Relaxed structures: CuTi2Bi3

One point defect at a time was put into CuTi2Bi3: Bi-on-Ti antisite; Cu-on-Bi antisite (8-fold site). The perfect cell has 24 atoms. Its lattice was held, and the atoms relaxed.

CuTi2Bi3 (P-4m2), relaxed in r2SCAN (VASP):
{"group": "P-4m2", "cell": {"a": 3.92, "c": 8.467}, "sites": [["Bi", "1b", 0.5, 0.5, 0], ["Bi", "2g", 0, 0.5, 0.6309], ["Cu", "1a", 0, 0, 0], ["Ti", "2g", 0, 0.5, 0.2615]]}

CuTi2Bi3 (P-4m2), relaxed in PBEsol (GPAW):
{"group": "P-4m2", "cell": {"a": 3.879, "c": 8.364}, "sites": [["Bi", "1b", 0.5, 0.5, 0], ["Bi", "2g", 0, 0.5, 0.6294], ["Cu", "1a", 0, 0, 0], ["Ti", "2g", 0, 0.5, 0.2608]]}

A neutral Bi-on-Ti antisite in CuTi2Bi3 (P-4m2), 24-atom cell, relaxed in r2SCAN (VASP):
24
Lattice="0 7.8406 0 -7.8406 0 0 3.9203 3.9203 8.467" pbc="T T T"
Bi -6.004 5.88 0.083
Bi -1.837 5.88 0.083
Bi 0 1.96 2.134
Ti -3.92 5.88 2.107
Ti -3.92 1.96 2.25
Ti 0 5.88 2.287
Bi -5.742 4.025 3.307
Bi -2.099 4.025 3.307
Bi -5.742 7.736 3.307
Bi -2.099 7.736 3.307
Bi 0 5.88 5.282
Bi -3.92 9.801 5.349
Bi -3.92 5.88 5.52
Bi 0 9.801 5.619
Ti -1.943 3.894 6.281
Ti 1.943 3.894 6.281
Ti -1.943 7.867 6.281
Ti 1.943 7.867 6.281
Cu -3.92 4.045 8.139
Cu -3.92 7.716 8.139
Cu 0 8.048 8.202
Cu 0 11.554 8.202
Bi -1.718 5.88 8.394
Bi 1.718 5.88 8.394

A neutral Bi-on-Ti antisite in CuTi2Bi3 (P-4m2), 24-atom cell, relaxed in PBEsol (GPAW):
24
Lattice="0 7.7585 0 -7.7585 0 0 3.8793 3.8793 8.3636" pbc="T T T"
Bi -5.931 5.819 0.071
Bi -1.827 5.819 0.071
Bi 0 1.94 2.114
Ti -3.879 5.819 2.079
Ti -3.879 1.94 2.2
Ti 0 5.819 2.234
Bi -5.689 3.979 3.263
Bi -2.07 3.979 3.263
Bi -5.689 7.659 3.263
Bi -2.07 7.659 3.263
Bi 0 5.819 5.217
Bi -3.879 9.698 5.284
Bi -3.879 5.819 5.401
Bi 0 9.698 5.516
Ti -1.924 3.85 6.201
Ti 1.924 3.85 6.201
Ti -1.924 7.788 6.201
Ti 1.924 7.788 6.201
Cu -3.879 3.987 8.085
Cu -3.879 7.651 8.085
Cu 0 7.935 8.161
Cu 0 11.461 8.161
Bi -1.716 5.819 8.278
Bi 1.716 5.819 8.278

A neutral Cu-on-Bi antisite (8-fold site) in CuTi2Bi3 (P-4m2), 24-atom cell, relaxed in r2SCAN (VASP):
{"group": "I-4m2", "cell": {"a": 7.841, "c": 16.934}, "sites": [["Bi", "2b", 0, 0, 0.5], ["Bi", "4f", 0, 0.5, 0.5012], ["Bi", "8i", 0, 0.2484, 0.6872], ["Bi", "8i", 0, 0.2495, 0.1772], ["Cu", "2a", 0, 0, 0], ["Cu", "8g", 0.2282, 0.2282, 0], ["Ti", "8i", 0, 0.2475, 0.3716], ["Ti", "8i", 0, 0.2517, 0.8698]]}

A neutral Cu-on-Bi antisite (8-fold site) in CuTi2Bi3 (P-4m2), 24-atom cell, relaxed in PBEsol (GPAW):
{"group": "I-4m2", "cell": {"a": 7.759, "c": 16.727}, "sites": [["Bi", "2b", 0, 0, 0.5], ["Bi", "4f", 0, 0.5, 0.0004], ["Bi", "8i", 0, 0.2491, 0.181], ["Bi", "8i", 0, 0.2513, 0.6864], ["Cu", "2a", 0, 0, 0], ["Cu", "8g", 0.2323, 0.2323, 0], ["Ti", "8i", 0, 0.2478, 0.3704], ["Ti", "8i", 0, 0.2479, 0.8728]]}
